Relaxed structures: R-3c Ga2O3(10-11) on R-3m BaGeF6(01-12)

3 cells of Ga2O3(10-11) on 2 of BaGeF6(01-12), with [1-321] along [2-201]; the film is strained by +2.4% and −2.8% in the plane and +0.6% along its normal. The learned potential PET-MAD placed the film on the substrate, for up to three pairs of terminations. DFT then relaxed up to 6 Å on each side of the interface, with the rest of the substrate held and the rest of the film rigid, and the same atoms of each slab alone.

The interface (12 Ba, 72 F, 54 Ga, 12 Ge and 81 O atoms), relaxed in r2SCAN+rVV10:
231
Lattice="4.8121 7.2708 0 -4.8121 7.2708 0 0 0 51.2" pbc="T T F"
F -1.825 7.266 6.583
F 2.987 7.266 6.583
F 0.084 1.364 7.628
F 0.079 5.893 7.63
F 0.084 8.635 7.628
F 0.079 13.164 7.63
Ge -0.993 7.266 8.108
Ge 3.819 7.266 8.108
Ba 1.457 3.631 8.347
Ba 1.457 10.902 8.347
F -2.162 6.013 8.822
F 2.65 6.013 8.822
F -2.162 8.524 8.814
F 2.65 8.524 8.814
F -1.013 3.633 9.657
F -1.013 10.904 9.657
F -0.247 7.268 9.78
F 4.565 7.268 9.78
F 0.846 2.394 10.745
F 0.845 4.873 10.741
F 0.846 9.665 10.745
F 0.845 12.144 10.741
Ba -2.712 7.271 11.247
Ba 2.1 7.271 11.247
Ge -0.312 3.634 11.343
Ge -0.312 10.905 11.343
F -1.474 2.392 11.897
F -1.474 4.878 11.894
F -1.474 9.662 11.897
F -1.474 12.149 11.894
F -0.372 7.271 12.761
F 4.441 7.271 12.761
F 0.419 3.635 12.981
F 0.419 10.906 12.981
F -3.289 6.017 13.823
F 1.523 6.017 13.823
F -3.289 8.525 13.823
F 1.523 8.525 13.823
Ba -2.042 3.635 14.411
Ge -4.448 7.271 14.411
Ge 0.364 7.271 14.411
Ba -2.042 10.906 14.411
F -0.795 1.254 14.998
F -0.795 6.017 14.998
F -0.795 8.525 14.998
F -0.795 13.288 14.998
F 0.309 3.635 15.84
F 0.309 10.906 15.84
F -3.713 7.271 16.059
F 1.1 7.271 16.059
F -2.608 4.889 16.902
F 2.204 4.889 16.902
F -2.608 9.652 16.902
F 2.204 9.652 16.902
Ge 1.045 3.635 17.489
Ba -1.361 7.271 17.489
Ba 3.451 7.271 17.489
Ge 1.045 10.906 17.489
F -0.114 2.381 18.076
F -0.114 4.889 18.076
F -0.114 9.652 18.076
F -0.114 12.16 18.076
F -3.822 7.271 18.919
F 0.99 7.271 18.919
F 1.78 3.635 19.138
F 1.78 10.906 19.138
F -1.885 6.085 20.027
F 2.905 6.089 20.023
F -2.001 8.565 20.014
F 2.795 8.575 20.017
Ba -0.664 10.87 20.539
Ba -0.68 3.641 20.595
Ge -3.111 7.278 20.58
Ge 1.683 7.285 20.586
F 0.469 1.178 21.139
F 0.44 8.467 21.143
F 0.648 13.228 21.148
F 0.591 5.983 21.159
F 1.651 3.447 22.091
F 1.612 10.79 22.128
F -2.421 7.359 22.28
F 2.352 7.376 22.263
F -1.296 12.306 22.616
F -1.158 2.35 22.927
F -1.262 4.82 23.066
F -1.11 9.926 23.284
Ge 2.47 3.93 23.618
Ba 4.635 7.223 23.637
Ba -0.152 7.313 23.712
Ge 2.468 10.787 23.712
F 1.33 5.271 23.883
F 1.532 9.372 24.326
F 1.415 12.03 24.396
F 1.571 2.88 24.689
F -1.359 12.032 24.985
F -1.267 3.268 25.174
O -0.86 5.758 26.031
O 3.845 7.803 26.091
O -0.96 9.842 26.378
Ga 3.213 9.394 26.778
Ga -1.614 11.496 26.862
O 1.802 5.559 27.044
Ga -1.697 6.988 27.036
O -3.178 8.047 27.064
O 1.773 10.527 27.155
Ga 0.118 4.745 27.278
Ga 0.037 14.313 27.437
Ga 0.302 9.404 27.577
O -0.155 2.938 27.686
O -0.186 12.497 27.74
O -0.143 7.63 27.933
O 2.413 8.373 28.36
O -2.348 5.983 28.487
O -2.373 10.816 28.493
Ga 1.578 6.697 28.635
Ga -3.325 9.247 28.672
Ga 1.533 11.669 28.694
O 0.085 0.556 29.168
O 0.159 5.358 29.163
O 0.175 10.234 29.272
Ga -1.147 6.78 29.728
Ga 3.515 9.172 29.678
Ga -1.208 11.605 29.71
O -1.979 3.618 29.977
O 2.846 6.043 29.971
O -2.003 8.459 29.976
O 0.554 2.668 30.404
O 0.579 12.404 30.415
O 0.581 7.533 30.459
Ga -0.182 4.355 30.803
Ga -0.193 14.074 30.834
Ga -0.199 9.206 30.86
O -1.554 5.806 31.295
O 3.237 8.234 31.284
O -1.572 10.661 31.301
Ga -2.953 9.21 31.637
Ga 1.862 6.781 31.659
Ga 1.875 11.632 31.653
O 1.107 5.086 32.059
O -3.705 7.509 32.059
O 1.107 9.933 32.059
O -1.141 3.617 32.503
O 3.672 6.041 32.503
O -1.14 8.464 32.503
Ga -1.915 6.769 32.9
Ga 2.897 9.192 32.9
Ga -1.915 11.616 32.9
O 1.529 2.873 33.316
O -3.283 5.297 33.316
O 1.529 7.72 33.316
Ga 0.156 4.339 33.728
Ga 0.156 9.186 33.728
Ga 0.156 14.033 33.728
O -0.625 1.186 34.131
O -0.625 6.034 34.131
O -0.625 10.881 34.131
O 1.942 5.091 34.563
O -2.87 7.515 34.563
O 1.942 9.938 34.563
Ga 1.165 1.94 34.967
Ga 1.165 6.787 34.967
Ga 1.165 11.634 34.967
O -0.208 3.404 35.378
O -0.208 8.251 35.378
O -0.208 13.098 35.378
Ga -1.576 6.781 35.793
Ga 3.236 9.205 35.793
Ga -1.576 11.628 35.793
O -2.352 5.086 36.192
O 2.461 7.509 36.192
O -2.352 9.933 36.192
O 0.213 1.194 36.636
O 0.213 6.041 36.636
O 0.213 10.888 36.636
Ga -0.561 4.345 37.033
Ga 4.251 6.769 37.033
Ga -0.561 9.192 37.033
O 2.883 5.297 37.449
O -1.929 7.72 37.449
O 2.883 10.144 37.449
Ga 1.51 6.763 37.861
Ga -3.302 9.186 37.861
Ga 1.51 11.61 37.861
O 0.729 3.61 38.264
O 0.729 8.457 38.264
O 0.729 13.304 38.264
O -1.516 5.091 38.696
O 3.296 7.515 38.696
O -1.516 9.938 38.696
Ga 2.519 4.364 39.1
Ga -2.293 6.787 39.1
Ga 2.519 9.211 39.1
O 1.145 5.803 39.456
O -3.667 8.227 39.456
O 1.145 10.65 39.456
Ga -0.236 4.368 39.941
Ga -0.236 9.215 39.941
Ga -0.236 14.062 39.941
O -0.981 2.684 40.333
O -0.981 7.531 40.333
O -0.981 12.378 40.333
O 1.559 3.627 40.788
O -3.253 6.05 40.788
O 1.559 8.474 40.788
Ga 0.797 1.92 41.029
Ga 0.797 6.768 41.029
Ga 0.797 11.615 41.029
O -0.563 5.397 41.58
O 4.249 7.821 41.58
O -0.563 10.244 41.58
Ga 2.866 4.363 42.105
Ga -1.946 6.787 42.105
Ga 2.866 9.21 42.105
O 1.971 5.985 42.257
O -2.841 8.409 42.257
O 1.971 10.832 42.257
O -0.273 2.853 43.024
O -0.273 7.7 43.024
O -0.273 12.547 43.024
Ga -0.549 4.658 43.371
Ga 4.263 7.081 43.371
Ga -0.549 9.505 43.371
O -2.17 5.617 43.703
O 2.642 8.041 43.703
O -2.17 10.465 43.703
Ga 1.247 1.991 43.822
Ga 1.247 6.838 43.822
Ga 1.247 11.685 43.822
O 0.586 5.37 44.594
O -4.227 7.793 44.594
O 0.585 10.217 44.594

The strained slab of R-3c Ga2O3(10-11) alone (54 Ga and 81 O atoms), relaxed in r2SCAN+rVV10:
135
Lattice="4.8121 7.2708 0 -4.8121 7.2708 0 0 0 32" pbc="T T F"
O -1.028 5.36 6.795
O 3.784 7.783 6.795
O -1.028 10.207 6.795
Ga -1.681 6.831 7.565
Ga 3.131 9.255 7.565
Ga -1.681 11.678 7.565
O 1.733 5.61 7.677
O -3.079 8.033 7.677
O 1.733 10.457 7.677
Ga 0.112 4.65 8.012
Ga 0.112 9.498 8.011
Ga 0.112 14.345 8.011
O -0.167 2.845 8.366
O -0.167 7.692 8.366
O -0.167 12.54 8.365
O -2.407 5.979 9.125
O 2.405 8.402 9.125
O -2.407 10.826 9.125
Ga 1.517 6.777 9.276
Ga -3.296 9.2 9.276
Ga 1.517 11.624 9.276
O 0.13 0.54 9.802
O 0.13 5.387 9.802
O 0.13 10.234 9.802
Ga -1.225 1.914 10.351
Ga -1.225 6.762 10.351
Ga -1.225 11.609 10.351
O -1.992 3.618 10.591
O 2.82 6.042 10.591
O -1.992 8.466 10.591
O 0.55 2.679 11.046
O 0.55 7.526 11.045
O 0.55 12.373 11.046
Ga -0.197 4.363 11.442
Ga -0.197 9.21 11.442
Ga -0.197 14.057 11.442
O -1.575 5.8 11.922
O 3.237 8.223 11.922
O -1.575 10.647 11.922
Ga 1.856 6.777 12.268
Ga -2.957 9.201 12.268
Ga 1.856 11.625 12.268
O 1.094 5.079 12.678
O -3.718 7.503 12.678
O 1.094 9.927 12.678
O -1.153 3.611 13.122
O 3.659 6.034 13.122
O -1.153 8.458 13.122
Ga -1.928 6.762 13.519
Ga 2.884 9.186 13.519
Ga -1.928 11.61 13.519
O 1.516 2.867 13.935
O -3.296 5.29 13.935
O 1.516 7.714 13.935
Ga 0.143 4.332 14.347
Ga 0.143 9.18 14.347
Ga 0.143 14.027 14.347
O -0.637 1.18 14.75
O -0.637 6.027 14.75
O -0.637 10.874 14.75
O 1.929 5.085 15.183
O -2.883 7.508 15.183
O 1.929 9.932 15.183
Ga 1.152 1.934 15.586
Ga 1.152 6.781 15.586
Ga 1.152 11.628 15.586
O -0.221 3.398 15.997
O -0.221 8.245 15.997
O -0.221 13.092 15.997
Ga -1.589 6.775 16.413
Ga 3.223 9.198 16.413
Ga -1.589 11.622 16.413
O -2.364 5.079 16.811
O 2.448 7.503 16.811
O -2.364 9.927 16.811
O 0.201 1.187 17.255
O 0.201 6.035 17.255
O 0.201 10.882 17.255
Ga -0.574 4.339 17.652
Ga 4.238 6.762 17.652
Ga -0.574 9.186 17.652
O 2.87 5.29 18.068
O -1.942 7.714 18.068
O 2.87 10.137 18.068
Ga 1.497 6.756 18.48
Ga -3.315 9.18 18.48
Ga 1.497 11.603 18.48
O 0.717 3.604 18.883
O 0.717 8.451 18.883
O 0.717 13.298 18.883
O -1.529 5.085 19.316
O 3.283 7.508 19.316
O -1.529 9.932 19.316
Ga 2.506 4.357 19.719
Ga -2.306 6.781 19.719
Ga 2.506 9.204 19.719
O 1.132 5.797 20.075
O -3.68 8.22 20.075
O 1.132 10.644 20.075
Ga -0.249 4.362 20.56
Ga -0.249 9.209 20.56
Ga -0.249 14.056 20.56
O -0.994 2.678 20.952
O -0.994 7.525 20.952
O -0.994 12.372 20.952
O 1.546 3.62 21.407
O -3.266 6.044 21.407
O 1.546 8.467 21.407
Ga 0.784 1.914 21.648
Ga 0.784 6.761 21.648
Ga 0.784 11.608 21.648
O -0.576 5.391 22.2
O 4.236 7.814 22.2
O -0.576 10.238 22.2
Ga 2.853 4.357 22.725
Ga -1.959 6.78 22.725
Ga 2.853 9.204 22.725
O 1.958 5.979 22.876
O -2.854 8.402 22.876
O 1.958 10.826 22.876
O -0.286 2.846 23.643
O -0.286 7.693 23.643
O -0.286 12.541 23.643
Ga -0.562 4.651 23.991
Ga 4.25 7.075 23.991
Ga -0.562 9.498 23.991
O -2.183 5.611 24.323
O 2.629 8.035 24.323
O -2.183 10.458 24.323
Ga 1.234 1.984 24.441
Ga 1.234 6.832 24.441
Ga 1.234 11.679 24.441
O 0.573 5.363 25.213
O -4.239 7.787 25.213
O 0.573 10.21 25.213
